Relaxed crystal structures

CsLiTiS3 (Cmcm), relaxed in r2SCAN+rVV10:
{"group": "Cmcm", "cell": {"a": 6.901, "b": 12.243, "c": 6.702}, "sites": [["Cs", "4c", 0, 0.238, 0.25], ["Li", "4c", 0, 0.9328, 0.25], ["Ti", "4c", 0, 0.5538, 0.25], ["S", "4c", 0, 0.7319, 0.25], ["S", "8e", 0.2652, 0, 0]]}

Cs2TiS3 (Cmcm), relaxed in PBEsol:
{"group": "Cmcm", "cell": {"a": 12.469, "b": 8.945, "c": 6.451}, "sites": [["Cs", "8g", 0.1552, 0.1614, 0.25], ["Ti", "4c", 0, 0.5786, 0.25], ["S", "4c", 0, 0.827, 0.25], ["S", "8e", 0.3709, 0, 0]]}

Cs2TiS4 (Cmcm), relaxed in r2SCAN+rVV10:
{"group": "Cmcm", "cell": {"a": 12.8, "b": 9.419, "c": 6.671}, "sites": [["Cs", "8g", 0.1694, 0.1765, 0.25], ["Ti", "4c", 0, 0.5849, 0.25], ["S", "8g", 0.0812, 0.8229, 0.25], ["S", "8e", 0.3774, 0, 0]]}

Cs2TiS4 (C2/c), relaxed in r2SCAN+rVV10:
{"group": "C2/c", "cell": {"a": 12.708, "b": 9.39, "c": 6.715, "beta": 96.73}, "sites": [["Cs", "8f", 0.1646, 0.1704, 0.2045], ["Ti", "4e", 0, 0.5817, 0.25], ["S", "8f", 0.0623, 0.8145, 0.1638], ["S", "8f", 0.126, 0.4928, 0.4993]]}

Cs2TiS4 (C2221), relaxed in r2SCAN+rVV10:
{"group": "C222_1", "cell": {"a": 12.695, "b": 9.359, "c": 6.701}, "sites": [["Cs", "8c", 0.1625, 0.1691, 0.3066], ["Ti", "4b", 0, 0.583, 0.25], ["S", "8c", 0.0655, 0.8168, 0.1585], ["S", "4a", 0.6271, 0, 0], ["S", "4a", 0.3779, 0, 0]]}

Cs2TiS6 (C2/c), relaxed in r2SCAN+rVV10:
{"group": "C2/c", "cell": {"a": 12.991, "b": 11.743, "c": 6.714, "beta": 93.49}, "sites": [["Cs", "8f", 0.1695, 0.3503, 0.6952], ["Ti", "4e", 0, 0.0503, 0.25], ["S", "8f", 0.1163, 0.0484, 0.5569], ["S", "8f", 0.0953, 0.2101, 0.0907], ["S", "8f", 0.0774, 0.3695, 0.2135]]}

Cs3TiS4 (Pmm2), relaxed in r2SCAN+rVV10:
{"group": "Pmm2", "cell": {"a": 8.928, "b": 6.481, "c": 9.101}, "sites": [["Cs", "2e", 0.1984, 0, 0.675], ["Cs", "2f", 0.2163, 0.5, 0.3545], ["Cs", "1c", 0.5, 0, 0.1504], ["Cs", "1d", 0.5, 0.5, 0.8195], ["Ti", "1a", 0, 0, 0.0896], ["Ti", "1b", 0, 0.5, 0.9338], ["S", "1a", 0, 0, 0.3332], ["S", "1b", 0, 0.5, 0.6883], ["S", "4i", 0.1822, 0.2515, 0.0117], ["S", "2h", 0.5, 0.1639, 0.5003]]}

Cs6Ti2S9 (Pm), relaxed in r2SCAN+rVV10:
{"group": "Pm", "cell": {"a": 6.61, "b": 9.036, "c": 9.159, "beta": 93.64}, "sites": [["Cs", "1a", 0, 0, 0], ["Cs", "1a", 0.4499, 0, 0.7721], ["Cs", "2c", 0.4627, 0.3001, 0.2022], ["Cs", "2c", 0.9485, 0.2865, 0.5124], ["Ti", "1b", 0.4574, 0.5, 0.7809], ["Ti", "1b", 0.9605, 0.5, 0.9365], ["S", "1a", 0.2549, 0, 0.3739], ["S", "1a", 0.5629, 0, 0.4414], ["S", "1a", 0.7508, 0, 0.2718], ["S", "1b", 0.4412, 0.5, 0.5387], ["S", "1b", 0.9737, 0.5, 0.1795], ["S", "2c", 0.2085, 0.3234, 0.8581], ["S", "2c", 0.7108, 0.3196, 0.8591]]}

Cs4Ti2S7 (C2), relaxed in r2SCAN+rVV10:
{"group": "C2", "cell": {"a": 12.549, "b": 9.252, "c": 6.638, "beta": 94.34}, "sites": [["Cs", "4c", 0.1579, 0.172, 0.9902], ["Cs", "4c", 0.1608, 0.8396, 0.4488], ["Ti", "2a", 0, 0.5804, 0], ["Ti", "2b", 0, 0.4213, 0.5], ["S", "4c", 0.0646, 0.8157, 0.9124], ["S", "2b", 0, 0.18, 0.5], ["S", "4c", 0.1258, 0.4924, 0.2523], ["S", "4c", 0.1293, 0.5024, 0.7532]]}

Cs3TiS4 (Pmm2), relaxed in PBEsol:
{"group": "Pmm2", "cell": {"a": 8.902, "b": 6.412, "c": 9.026}, "sites": [["Cs", "2e", 0.1983, 0, 0.675], ["Cs", "2f", 0.2155, 0.5, 0.3538], ["Cs", "1c", 0.5, 0, 0.1543], ["Cs", "1d", 0.5, 0.5, 0.8199], ["Ti", "1a", 0, 0, 0.0892], ["Ti", "1b", 0, 0.5, 0.9342], ["S", "1a", 0, 0, 0.3343], ["S", "1b", 0, 0.5, 0.6874], ["S", "4i", 0.183, 0.2513, 0.0119], ["S", "2h", 0.5, 0.1651, 0.5027]]}

Cs2TiS3 (C2/m), relaxed in r2SCAN+rVV10:
{"group": "C2/m", "cell": {"a": 13.814, "b": 7.19, "c": 9.956, "beta": 123.52}, "sites": [["Cs", "4i", 0.1945, 0, 0.8149], ["Cs", "4i", 0.4191, 0, 0.6404], ["Ti", "4i", 0.1138, 0, 0.1763], ["S", "4i", 0.114, 0, 0.3976], ["S", "4i", 0.2907, 0, 0.2268], ["S", "4g", 0, 0.2393, 0]]}

Cs2TiS3 (Cmcm), relaxed in r2SCAN+rVV10:
{"group": "Cmcm", "cell": {"a": 14.898, "b": 8.287, "c": 7.232}, "sites": [["Cs", "8g", 0.1468, 0.2697, 0.25], ["Ti", "4c", 0, 0.8272, 0.25], ["S", "4a", 0, 0, 0], ["S", "8g", 0.1244, 0.684, 0.25]]}
